Relaxed structures: Pm-3m HoTl(111) on Pmc21 AlGaN2(010) [wurtzite (10-10)]

2 cells of HoTl(111) on 3 of AlGaN2(010), with [10-1] along [001]; the film is strained by +3.1% and −3.6% in the plane and +0.5% along its normal. The learned potential PET-MAD placed the film on the substrate, for up to three pairs of terminations. DFT then relaxed up to 6 Å on each side of the interface, with the rest of the substrate held and the rest of the film rigid, and the same atoms of each slab alone.

The interface (24 Al, 24 Ga, 12 Ho, 48 N and 12 Tl atoms), relaxed in r2SCAN+rVV10:
120
Lattice="0 5.0877 0 -9.4244 0 0 0 0 48" pbc="T T F"
N -6.283 1.965 7.075
N -3.141 1.965 7.075
N 0 1.965 7.075
Ga -6.283 0.17 7.289
Ga -3.142 0.17 7.289
Ga 0 0.17 7.289
Al -7.853 2.531 7.838
Al -4.711 2.531 7.838
Al -1.57 2.531 7.838
N -7.853 4.422 7.944
N -4.712 4.422 7.944
N -1.57 4.422 7.944
N -7.854 1.895 9.679
N -4.713 1.895 9.679
N -1.571 1.895 9.679
Al -7.854 0.012 9.763
Al -4.712 0.012 9.763
Al -1.571 0.012 9.763
Ga -6.283 2.53 10.607
Ga -3.142 2.53 10.607
Ga 0 2.53 10.607
N -6.283 4.499 10.589
N -3.142 4.499 10.589
N 0 4.499 10.589
Ga -6.283 0.002 12.447
Ga -3.141 0.002 12.447
Ga 0 0.002 12.447
N -6.283 1.963 12.476
N -3.141 1.963 12.476
N 0 1.963 12.476
Al -7.854 2.544 13.348
Al -4.712 2.544 13.348
Al -1.571 2.544 13.348
N -7.854 4.433 13.385
N -4.712 4.433 13.385
N -1.571 4.433 13.385
N -7.854 1.889 15.113
N -4.712 1.889 15.113
N -1.571 1.889 15.113
Al -7.854 0 15.15
Al -4.712 0 15.15
Al -1.571 0 15.15
N -6.283 4.507 16.022
N -3.141 4.507 16.022
N 0 4.507 16.022
Ga -6.283 2.546 16.051
Ga -3.141 2.546 16.051
Ga 0 2.546 16.051
Ga -6.283 0.002 17.882
Ga -3.141 0.002 17.882
Ga 0 0.002 17.882
N -6.283 1.963 17.911
N -3.141 1.963 17.911
N 0 1.963 17.911
Al -7.854 2.544 18.783
Al -4.712 2.544 18.783
Al -1.571 2.544 18.783
N -7.854 4.433 18.82
N -4.712 4.433 18.82
N -1.571 4.433 18.82
N -7.854 1.889 20.548
N -4.712 1.889 20.548
N -1.571 1.889 20.548
Al -7.854 0 20.585
Al -4.712 0 20.585
Al -1.571 0 20.585
Ga -6.283 2.546 21.486
Ga -3.141 2.546 21.486
Ga 0 2.546 21.486
N -6.283 4.507 21.457
N -3.141 4.507 21.457
N 0 4.507 21.457
Ga -6.257 0.008 23.293
Ga -3.14 0.004 23.338
Ga -0.051 0.006 23.303
N -6.28 1.962 23.331
N -3.133 1.966 23.35
N -0.035 1.964 23.351
N -7.863 4.424 24.123
Al -7.866 2.549 24.171
Al -4.708 2.55 24.209
Al -1.588 2.552 24.279
N -4.712 4.438 24.268
N -1.587 4.449 24.315
Al -7.868 0.007 25.823
N -7.868 1.882 25.931
N -4.719 1.882 25.955
N -1.599 1.899 26.091
Al -4.753 5.078 26.064
Al -1.562 5.076 26.137
N -6.379 4.509 26.827
Ga -6.293 2.549 26.876
N -9.338 4.514 26.855
Ga -9.405 2.548 26.974
N -3.175 4.516 27.024
Ga -3.218 2.5 27.053
Ho -7.862 4.718 28.565
Ho -3.424 4.722 29.199
Tl -5.417 2.131 29.441
Tl -9.118 2.155 29.845
Tl -2.316 2.196 31.062
Tl -6.494 4.65 31.325
Ho -0.295 4.735 31.893
Ho -5.08 2.124 32.491
Tl -3.357 4.683 33.257
Tl -8.28 2.169 33.355
Ho -1.818 2.144 34.465
Ho -6.531 4.687 34.465
Tl -4.96 2.144 35.548
Tl -0.248 4.687 35.548
Ho -8.004 2.139 36.692
Ho -3.292 4.683 36.692
Tl -1.63 2.139 37.711
Tl -6.342 4.682 37.711
Ho -4.702 2.135 38.911
Ho -9.415 4.678 38.911
Tl -7.83 2.137 40.292
Tl -3.117 4.681 40.292
Ho -1.494 2.139 40.826
Ho -6.206 4.683 40.826

The strained slab of Pm-3m HoTl(111) alone (12 Ho and 12 Tl atoms), relaxed in r2SCAN+rVV10:
24
Lattice="0 5.0877 0 -9.4244 0 0 0 0 25.6" pbc="T T F"
Tl -5.368 2.165 7.03
Tl -0.655 4.709 7.028
Ho -8.435 2.165 8.016
Ho -3.727 4.708 8.022
Tl -2.101 2.164 8.904
Tl -6.817 4.709 8.91
Ho -5.189 2.165 10.211
Ho -0.478 4.709 10.209
Tl -8.315 2.165 11.263
Tl -3.601 4.709 11.264
Ho -1.926 2.165 12.319
Ho -6.638 4.709 12.319
Tl -5.067 2.165 13.402
Tl -0.355 4.709 13.402
Ho -8.111 2.161 14.546
Ho -3.399 4.705 14.546
Tl -1.737 2.16 15.564
Tl -6.449 4.704 15.564
Ho -4.809 2.156 16.765
Ho -0.097 4.7 16.765
Tl -7.937 2.159 18.146
Tl -3.224 4.703 18.146
Ho -1.601 2.16 18.68
Ho -6.313 4.704 18.68

The interface (24 Al, 24 Ga, 12 Ho, 48 N and 12 Tl atoms), relaxed in r2SCAN+rVV10:
120
Lattice="0 5.0877 0 -9.4244 0 0 0 0 48" pbc="T T F"
N -6.283 1.965 7.108
N -3.141 1.965 7.108
N 0 1.965 7.108
Ga -6.283 0.17 7.322
Ga -3.142 0.17 7.322
Ga 0 0.17 7.322
Al -7.853 2.531 7.871
Al -4.711 2.531 7.871
Al -1.57 2.531 7.871
N -7.853 4.422 7.977
N -4.712 4.422 7.977
N -1.57 4.422 7.977
N -7.854 1.895 9.712
N -4.713 1.895 9.712
N -1.571 1.895 9.712
Al -7.854 0.012 9.796
Al -4.712 0.012 9.796
Al -1.571 0.012 9.796
Ga -6.283 2.53 10.64
Ga -3.142 2.53 10.64
Ga 0 2.53 10.64
N -6.283 4.499 10.622
N -3.142 4.499 10.622
N 0 4.499 10.622
Ga -6.283 0.002 12.48
Ga -3.141 0.002 12.48
Ga 0 0.002 12.48
N -6.283 1.963 12.509
N -3.141 1.963 12.509
N 0 1.963 12.509
Al -7.854 2.544 13.381
Al -4.712 2.544 13.381
Al -1.571 2.544 13.381
N -7.854 4.433 13.418
N -4.712 4.433 13.418
N -1.571 4.433 13.418
N -7.854 1.889 15.146
N -4.712 1.889 15.146
N -1.571 1.889 15.146
Al -7.854 0 15.183
Al -4.712 0 15.183
Al -1.571 0 15.183
Ga -6.283 2.546 16.084
Ga -3.141 2.546 16.084
Ga 0 2.546 16.084
N -6.283 4.507 16.055
N -3.141 4.507 16.055
N 0 4.507 16.055
Ga -6.283 0.002 17.915
Ga -3.141 0.002 17.915
Ga 0 0.002 17.915
N -6.283 1.963 17.944
N -3.141 1.963 17.944
N 0 1.963 17.944
Al -7.854 2.544 18.816
Al -4.712 2.544 18.816
Al -1.571 2.544 18.816
N -7.854 4.433 18.853
N -4.712 4.433 18.853
N -1.571 4.433 18.853
Al -7.854 0 20.618
Al -4.712 0 20.618
Al -1.571 0 20.618
N -7.854 1.889 20.581
N -4.712 1.889 20.581
N -1.571 1.889 20.581
Ga -6.283 2.546 21.519
Ga -3.141 2.546 21.519
Ga 0 2.546 21.519
N -6.283 4.507 21.49
N -3.141 4.507 21.49
N 0 4.507 21.49
Ga -9.419 0.012 23.315
Ga -3.161 0.004 23.349
Ga -6.262 0.015 23.351
N -6.275 1.976 23.378
N -3.139 1.962 23.387
N -0.011 1.962 23.383
Al -7.855 2.567 24.235
N -7.86 4.45 24.233
N -1.559 4.411 24.22
Al -1.58 2.523 24.291
Al -4.703 2.567 24.272
N -4.709 4.458 24.315
Al -1.528 5.04 25.939
Al -7.873 0.041 25.971
N -7.868 1.916 25.997
N -4.683 1.924 26.035
Al -4.7 0.027 26.133
N -1.586 1.867 26.119
Ga -6.246 2.498 26.94
N -6.348 4.507 26.904
N -3.071 4.598 26.921
Ga -0.009 2.543 27.028
N -9.401 4.552 26.967
Ga -3.222 2.69 27.185
Ho -1.868 0.597 28.566
Ho -7.66 4.152 28.683
Tl -5.701 1.352 29.604
Tl -0.905 3.331 30.123
Ho -3.972 3.622 30.637
Ho -8.555 1.087 31.134
Tl -2.297 1.04 31.969
Tl -6.853 3.622 32.02
Ho -5.219 1.087 33.057
Ho -0.588 3.636 33.204
Tl -8.271 1.083 34.215
Tl -3.559 3.627 34.215
Ho -1.988 1.083 35.298
Ho -6.701 3.627 35.298
Tl -5.064 1.081 36.41
Tl -0.352 3.625 36.41
Ho -8.181 1.076 37.486
Ho -3.468 3.62 37.486
Tl -1.867 1.076 38.822
Tl -6.579 3.62 38.822
Ho -4.945 1.075 39.735
Ho -0.233 3.619 39.735
Tl -8.002 1.078 40.696
Tl -3.289 3.622 40.696

The strained slab of Pm-3m HoTl(111) alone (12 Ho and 12 Tl atoms), relaxed in r2SCAN+rVV10:
24
Lattice="0 5.0877 0 -9.4244 0 0 0 0 25.6" pbc="T T F"
Ho -2.466 1.158 6.999
Ho -7.174 3.701 7.002
Tl -5.554 1.157 7.513
Tl -0.841 3.702 7.503
Ho -8.65 1.157 8.872
Ho -3.931 3.701 8.875
Tl -2.251 1.157 10.06
Tl -6.966 3.7 10.061
Ho -5.289 1.157 11.084
Ho -0.576 3.701 11.087
Tl -8.278 1.157 12.194
Tl -3.566 3.701 12.194
Ho -1.995 1.157 13.277
Ho -6.707 3.701 13.277
Tl -5.07 1.156 14.389
Tl -0.358 3.7 14.389
Ho -8.187 1.151 15.465
Ho -3.475 3.694 15.465
Tl -1.873 1.151 16.801
Tl -6.585 3.695 16.801
Ho -4.952 1.15 17.714
Ho -0.24 3.694 17.714
Tl -8.008 1.152 18.675
Tl -3.296 3.696 18.675
